Relaxed point defects in V8C7 (P4332)

Each is one defect in a periodic cell, named by the atoms that it adds and removes. Nearby atoms may have rearranged, and its site needn't be the most stable one. Unless it was free, the lattice is the bulk crystal's, which may come from another functional.

One interstitial O atom (C56OV64), relaxed in PBEsol with the lattice free:
121
Lattice="0.0031 8.2424 -8.2424 -8.2424 8.2424 0.0031 16.4817 -16.4817 16.4817" pbc="T T T"
V -1.002 9.119 -7.177
V -3.237 11.295 -7.227
V -3.072 9.293 -5.172
V -7.229 13.24 -5.199
V -1.182 7.192 -5.112
V -5.126 11.352 -5.121
V -5.196 9.25 -3.251
C 3.099 3.088 -3.088
V -0.877 5.194 -3.115
C 1.032 5.179 -3.126
V 2.94 5.168 -3.137
C -1.033 7.204 -3.101
V -3.11 7.364 -3.051
C -3.124 9.272 -3.06
V -1.012 9.25 -3.112
V -3.133 11.179 -3.074
V -7.19 11.311 -3.073
V -1.047 3.129 -1.189
V 3.114 3.247 -1.082
V -5.105 7.054 -1.056
V -1.063 7.191 -1.058
V 0.875 1.075 -1.015
V 5.309 1.051 -0.991
C 1.033 3.08 -1.029
C 5.152 3.089 -1.037
C -1.035 5.144 -1.035
V 1.011 5.116 -1.012
C -3.099 7.213 -1.041
V -3.05 5.132 -0.882
V -7.168 7.231 0.874
C 3.085 -1.022 1.022
C 1.032 1.029 1.023
C 5.151 1.037 1.014
V 4.999 3.047 1.004
V 1.185 3.07 0.981
C 3.092 3.056 0.99
C -3.061 5.122 1.027
C 1.024 5.146 1.03
V -5.175 5.184 1.047
V 3.071 5.167 1.042
V -0.985 5.303 1.045
V -3.111 7.232 1.006
C 7.242 -1.031 1.052
V 7.231 0.877 1.063
V 3.07 0.984 1.181
V -3.072 5.106 2.935
V 1.012 4.998 3.042
C 3.09 -3.086 3.09
V 3.244 -1.071 3.102
C 5.152 -1.06 3.113
V 7.061 -1.049 3.128
C -1.025 1.029 3.081
C 3.062 0.999 3.08
V 5.173 1.054 3.05
V 0.99 1.182 3.06
C -3.086 3.097 3.092
C 0.999 3.09 3.053
V 3.113 3.108 3.101
C -1.03 5.151 3.087
V -1.075 3.109 3.24
V 3.034 0.999 5.003
C 7.178 -5.121 5.145
C 9.274 -3.057 5.113
V 11.182 -3.065 5.103
V 7.366 -3.046 5.126
C 3.09 -1.04 5.137
C 7.217 -1.035 5.138
C 1.027 1.021 5.142
C 3.1 3.095 5.143
V 5.141 -0.881 5.182
C 5.123 1.031 5.174
V 5.115 2.942 5.156
V 1.048 3.073 5.165
V 1.039 -0.994 5.296
V 7.186 -5.111 7.053
V 11.365 -5.008 7.148
C 7.206 -7.183 7.236
V 9.129 -7.156 7.236
C 9.268 -5.148 7.213
C 3.119 -3.096 7.176
C 7.206 -3.096 7.206
V 9.256 -3.106 7.227
V 3.147 -1.173 7.175
C 1.058 -1.002 7.207
C 5.154 -1.034 7.198
V 7.196 -1.046 7.184
O 3.09 1.031 7.207
V 13.537 -7.18 7.26
V 5.191 -3.116 7.358
V 1.065 -1.02 9.119
V 9.421 -5.161 9.229
C 11.333 -5.179 9.237
V 5.132 -1.011 9.249
C 15.487 -9.271 9.295
C 9.262 -7.212 9.275
C 13.398 -7.202 9.268
C 5.181 -3.124 9.266
C 9.267 -3.085 9.273
V 7.256 -2.936 9.285
C 3.081 -1.033 9.272
V 11.301 -7.268 9.408
V 5.169 -3.135 11.174
C 11.331 -11.328 11.331
C 7.216 -7.212 11.321
C 11.301 -7.241 11.331
V 9.231 -7.058 11.309
C 5.157 -5.146 11.323
C 9.242 -5.15 11.298
C 7.21 -3.089 11.327
V 11.484 -9.312 11.351
C 13.392 -9.303 11.358
V 7.166 -5.132 11.479
C 15.424 -13.363 13.384
C 11.331 -9.27 13.388
V 7.244 -7.235 13.367
C 9.28 -7.218 13.389
V 9.291 -9.228 13.541
C 13.4 -13.384 15.446
C 11.361 -11.327 15.418
C 9.304 -9.237 15.448
C 15.457 -15.423 15.475
